Relaxed structures from a DFT study of atomic O adsorbed on bare θ-TaN(0001), ending in Ta

They can include metastable forms and reference structures, such as a clean host or a free molecule. Learned potentials proposed many of the starting structures, and made any amorphous part.

A slab (N36OTa48), relaxed in r2SCAN+rVV10 with the first 36 atoms held:
85
Lattice="10.1499 0 0 -5.0749 8.79 0 0 0 26" pbc="T T F"
Ta 0 0 5
Ta 5.075 0 5
Ta 2.537 1.465 5
Ta 7.612 1.465 5
Ta 0 2.93 5
Ta 5.075 2.93 5
Ta -2.537 4.395 5
Ta 2.537 4.395 5
Ta 0 5.86 5
Ta 5.075 5.86 5
Ta -2.537 7.325 5
Ta 2.537 7.325 5
N 3.383 0 6.44
N 8.458 0 6.44
N 0.846 1.465 6.44
N 5.921 1.465 6.44
N -1.692 2.93 6.44
N 3.383 2.93 6.44
N 0.846 4.395 6.44
N 5.921 4.395 6.44
N -1.692 5.86 6.44
N 3.383 5.86 6.44
N -4.229 7.325 6.44
N 0.846 7.325 6.44
Ta 0 0 7.88
Ta 5.075 0 7.88
Ta 2.537 1.465 7.88
Ta 7.612 1.465 7.88
Ta 0 2.93 7.88
Ta 5.075 2.93 7.88
Ta -2.537 4.395 7.88
Ta 2.537 4.395 7.88
Ta 0 5.86 7.88
Ta 5.075 5.86 7.88
Ta -2.537 7.325 7.88
Ta 2.537 7.325 7.88
N 8.459 0 9.322
N 0.844 1.464 9.322
N 5.921 1.464 9.324
N -1.693 2.931 9.323
N 3.382 2.927 9.323
N 0.845 4.394 9.324
N 5.919 4.394 9.322
N -1.692 5.86 9.323
N 3.384 5.858 9.323
N -4.229 7.324 9.324
N 0.847 7.324 9.323
N -1.692 8.788 9.322
Ta -0.001 0.003 10.769
Ta 2.535 1.46 10.769
Ta 7.612 1.467 10.769
Ta -0.002 2.931 10.768
Ta 5.073 2.927 10.769
Ta -2.54 4.4 10.77
Ta 2.537 4.392 10.769
Ta 0.002 5.86 10.769
Ta 5.073 5.856 10.77
Ta -2.534 7.325 10.769
Ta 2.543 7.324 10.77
Ta 0.003 8.789 10.768
N 8.462 0.006 12.18
N 0.838 1.466 12.179
N 5.921 1.462 12.179
N 3.38 2.923 12.178
N 8.453 2.936 12.18
N 0.844 4.393 12.179
N 5.913 4.391 12.179
N -1.687 5.866 12.18
N 3.384 5.851 12.179
N 0.854 7.323 12.18
N 5.92 7.323 12.181
N -1.686 8.783 12.179
Ta 2.551 1.488 13.633
Ta 7.613 1.457 13.646
Ta -0.001 2.925 13.645
Ta 5.075 2.926 13.646
Ta 2.535 4.393 13.646
Ta 7.624 4.366 13.636
Ta -0.006 5.855 13.646
Ta 2.507 7.32 13.636
Ta -0.003 8.786 13.645
Ta 0.001 -0.001 13.661
Ta 5.077 5.862 13.664
Ta -2.538 7.325 13.661
O 5.911 7.306 14.826

A slab (N36OTa48), relaxed in rev-vdW-DF2 with the first 36 atoms held:
85
Lattice="10.1844 0 0 -5.0922 8.8199 0 0 0 26.0884" pbc="T T F"
Ta 0 0 5.017
Ta 5.092 0 5.017
Ta 2.546 1.47 5.017
Ta 7.638 1.47 5.017
Ta 0 2.94 5.017
Ta 5.092 2.94 5.017
Ta -2.546 4.41 5.017
Ta 2.546 4.41 5.017
Ta 0 5.88 5.017
Ta 5.092 5.88 5.017
Ta -2.546 7.35 5.017
Ta 2.546 7.35 5.017
N 3.394 0 6.462
N 8.487 0 6.462
N 0.849 1.47 6.462
N 5.941 1.47 6.462
N -1.698 2.94 6.462
N 3.395 2.94 6.462
N 0.849 4.41 6.462
N 5.941 4.41 6.462
N -1.698 5.88 6.462
N 3.394 5.88 6.462
N -4.243 7.35 6.462
N 0.849 7.35 6.462
Ta 0 0 7.907
Ta 5.092 0 7.907
Ta 2.546 1.47 7.907
Ta 7.638 1.47 7.907
Ta 0 2.94 7.907
Ta 5.092 2.94 7.907
Ta -2.546 4.41 7.907
Ta 2.546 4.41 7.907
Ta 0 5.88 7.907
Ta 5.092 5.88 7.907
Ta -2.546 7.35 7.907
Ta 2.546 7.35 7.907
N 3.395 0 9.354
N 0.849 1.469 9.355
N 5.942 1.47 9.355
N -1.697 2.94 9.354
N 3.395 2.938 9.354
N 0.848 4.409 9.354
N 5.941 4.409 9.356
N -1.699 5.881 9.355
N 3.393 5.878 9.355
N 0.849 7.349 9.356
N 5.939 7.35 9.354
N 3.395 8.818 9.354
Ta 5.094 0.001 10.805
Ta 2.55 1.47 10.804
Ta 7.643 1.47 10.806
Ta -0.002 2.943 10.804
Ta 5.094 2.94 10.805
Ta -2.547 4.413 10.805
Ta 2.543 4.406 10.805
Ta -0.002 5.882 10.805
Ta 5.091 5.878 10.805
Ta 2.546 7.348 10.805
Ta -2.549 7.355 10.806
Ta 5.09 8.816 10.804
N 3.398 0.006 12.222
N 0.848 1.468 12.222
N 5.947 1.469 12.222
N -1.694 2.945 12.222
N 3.399 2.934 12.221
N 0.841 4.41 12.221
N 5.941 4.408 12.222
N -1.702 5.885 12.222
N 3.392 5.874 12.221
N 0.847 7.349 12.222
N 5.934 7.348 12.221
N 3.397 8.813 12.221
Ta 0.002 0.003 13.701
Ta 2.545 1.47 13.699
Ta 7.606 1.467 13.678
Ta 0 2.94 13.699
Ta 5.087 2.937 13.688
Ta 2.56 4.433 13.677
Ta 7.64 4.404 13.689
Ta -0.001 5.873 13.688
Ta 5.093 5.88 13.689
Ta -2.533 7.322 13.678
Ta 2.547 7.352 13.689
Ta -0.006 8.818 13.689
O 0.841 1.456 14.879

A slab (N36OTa48), relaxed in vdW-DF2 with the first 36 atoms held:
85
Lattice="10.427 0 0 -5.2135 9.03 0 0 0 26.7098" pbc="T T F"
Ta 0 0 5.136
Ta 5.214 0 5.136
Ta 2.606 1.505 5.136
Ta 7.82 1.505 5.136
Ta 0 3.01 5.136
Ta 5.214 3.01 5.136
Ta -2.606 4.515 5.136
Ta 2.606 4.515 5.136
Ta 0 6.02 5.136
Ta 5.213 6.02 5.136
Ta -2.606 7.525 5.136
Ta 2.606 7.525 5.136
N 3.475 0 6.616
N 8.689 0 6.616
N 0.869 1.505 6.616
N 6.083 1.505 6.616
N -1.738 3.01 6.616
N 3.475 3.01 6.616
N 0.869 4.515 6.616
N 6.083 4.515 6.616
N -1.738 6.02 6.616
N 3.475 6.02 6.616
N -4.345 7.525 6.616
N 0.869 7.525 6.616
Ta 0 0 8.095
Ta 5.214 0 8.095
Ta 2.606 1.505 8.095
Ta 7.82 1.505 8.095
Ta 0 3.01 8.095
Ta 5.214 3.01 8.095
Ta -2.606 4.515 8.095
Ta 2.606 4.515 8.095
Ta 0 6.02 8.095
Ta 5.213 6.02 8.095
Ta -2.606 7.525 8.095
Ta 2.606 7.525 8.095
N 3.475 0 9.577
N 0.869 1.504 9.578
N 6.084 1.505 9.577
N -1.737 3.01 9.577
N 3.476 3.008 9.576
N 0.868 4.514 9.576
N 6.082 4.514 9.578
N -1.739 6.021 9.577
N 3.474 6.018 9.577
N 0.869 7.524 9.578
N 6.081 7.525 9.576
N 3.476 9.028 9.576
Ta 5.216 0.001 11.063
Ta 2.61 1.505 11.063
Ta 7.827 1.505 11.065
Ta -0.002 3.013 11.063
Ta 5.216 3.009 11.063
Ta -2.608 4.518 11.063
Ta 2.603 4.509 11.064
Ta -0.002 6.023 11.063
Ta 5.212 6.017 11.063
Ta -2.611 7.531 11.065
Ta 2.606 7.522 11.063
Ta 5.211 9.026 11.063
N 3.481 0.009 12.505
N 0.868 1.503 12.506
N 6.091 1.504 12.504
N -1.733 3.019 12.505
N 3.482 3 12.505
N 0.857 4.515 12.505
N 6.082 4.513 12.504
N -1.744 6.026 12.504
N 3.471 6.012 12.504
N 0.867 7.524 12.504
N 6.071 7.522 12.504
N 3.479 9.019 12.504
Ta 2.611 1.505 14.035
Ta 7.777 1.501 14.011
Ta -0.003 3.014 14.035
Ta 5.206 3.008 14.021
Ta 2.625 4.546 14.009
Ta 7.821 4.505 14.022
Ta 0.001 6.012 14.021
Ta 5.216 6.02 14.022
Ta -2.589 7.486 14.011
Ta 2.606 7.529 14.022
Ta -0.009 9.026 14.022
Ta 5.212 9.028 14.038
O 0.86 1.489 15.22

A slab (N36OTa48), relaxed in RPBE with the first 36 atoms held:
85
Lattice="10.2676 0 0 -5.1338 8.892 0 0 0 26.3016" pbc="T T F"
Ta 0 0 5.058
Ta 5.134 0 5.058
Ta 2.566 1.482 5.058
Ta 7.7 1.482 5.058
Ta 0 2.964 5.058
Ta 5.134 2.964 5.058
Ta -2.566 4.446 5.058
Ta 2.566 4.446 5.058
Ta 0 5.928 5.058
Ta 5.134 5.928 5.058
Ta -2.566 7.41 5.058
Ta 2.566 7.41 5.058
N 3.422 0 6.515
N 8.556 0 6.515
N 0.856 1.482 6.515
N 5.99 1.482 6.515
N -1.712 2.964 6.515
N 3.422 2.964 6.515
N 0.856 4.446 6.515
N 5.99 4.446 6.515
N -1.712 5.928 6.515
N 3.422 5.928 6.515
N -4.278 7.41 6.515
N 0.856 7.41 6.515
Ta 0 0 7.971
Ta 5.134 0 7.971
Ta 2.566 1.482 7.971
Ta 7.7 1.482 7.971
Ta 0 2.964 7.971
Ta 5.134 2.964 7.971
Ta -2.566 4.446 7.971
Ta 2.566 4.446 7.971
Ta 0 5.928 7.971
Ta 5.134 5.928 7.971
Ta -2.566 7.41 7.971
Ta 2.566 7.41 7.971
N 3.422 0 9.431
N 0.855 1.481 9.432
N 5.991 1.481 9.431
N -1.711 2.964 9.431
N 3.422 2.962 9.43
N 0.854 4.445 9.43
N 5.989 4.445 9.432
N -1.713 5.929 9.431
N 3.421 5.926 9.431
N 0.855 7.409 9.432
N 5.988 7.41 9.431
N 3.423 8.89 9.431
Ta 5.135 0.001 10.893
Ta 2.571 1.482 10.894
Ta 7.706 1.482 10.894
Ta -0.002 2.967 10.894
Ta 5.136 2.963 10.893
Ta -2.567 4.448 10.893
Ta 2.564 4.441 10.893
Ta -0.002 5.93 10.893
Ta 5.132 5.926 10.893
Ta -2.57 7.415 10.894
Ta 2.566 7.407 10.893
Ta 5.131 8.888 10.894
N 3.426 0.006 12.32
N 0.855 1.48 12.322
N 5.997 1.481 12.319
N -1.708 2.97 12.32
N 3.428 2.958 12.319
N 0.847 4.447 12.319
N 5.989 4.444 12.319
N -1.716 5.933 12.319
N 3.419 5.922 12.318
N 0.854 7.409 12.319
N 5.982 7.407 12.319
N 3.423 8.884 12.319
Ta 0.002 0.004 13.816
Ta 2.565 1.482 13.813
Ta 7.664 1.478 13.788
Ta 0.001 2.963 13.813
Ta 5.128 2.962 13.798
Ta 7.702 4.438 13.799
Ta 2.583 4.473 13.786
Ta 0 5.922 13.798
Ta 5.135 5.927 13.799
Ta -2.552 7.377 13.788
Ta 2.566 7.412 13.799
Ta -0.007 8.889 13.799
O 0.845 1.464 15.006
